Relaxed crystal structures

MnPd2Te (Fm-3m), relaxed in r2SCAN:
{"group": "Fm-3m", "cell": {"a": 6.525}, "sites": [["Mn", "4a", 0, 0, 0], ["Pd", "8c", 0.25, 0.25, 0.25], ["Te", "4b", 0.5, 0.5, 0.5]]}

Fe3Pd (Fm-3m), relaxed in PBE:
{"group": "Fm-3m", "cell": {"a": 5.927}, "sites": [["Pd", "4a", 0, 0, 0], ["Fe", "8c", 0.25, 0.25, 0.25], ["Fe", "4b", 0.5, 0.5, 0.5]]}

Mn2RhPd (Fm-3m), relaxed in r2SCAN:
{"group": "Fm-3m", "cell": {"a": 6.144}, "sites": [["Pd", "4a", 0, 0, 0], ["Mn", "8c", 0.25, 0.25, 0.25], ["Rh", "4b", 0.5, 0.5, 0.5]]}

MnFe2Pd (Fm-3m), relaxed in r2SCAN:
{"group": "Fm-3m", "cell": {"a": 5.986}, "sites": [["Pd", "4a", 0, 0, 0], ["Fe", "8c", 0.25, 0.25, 0.25], ["Mn", "4b", 0.5, 0.5, 0.5]]}

Fe2PdCu (I4/mmm), relaxed in r2SCAN:
{"group": "I4/mmm", "cell": {"a": 3.64, "c": 7.731}, "sites": [["Fe", "4d", 0, 0.5, 0.25], ["Pd", "2a", 0, 0, 0], ["Cu", "2b", 0, 0, 0.5]]}

Pd2FeSn (Fm-3m), relaxed in r2SCAN:
{"group": "Fm-3m", "cell": {"a": 6.324}, "sites": [["Fe", "4a", 0, 0, 0], ["Pd", "8c", 0.25, 0.25, 0.25], ["Sn", "4b", 0.5, 0.5, 0.5]]}
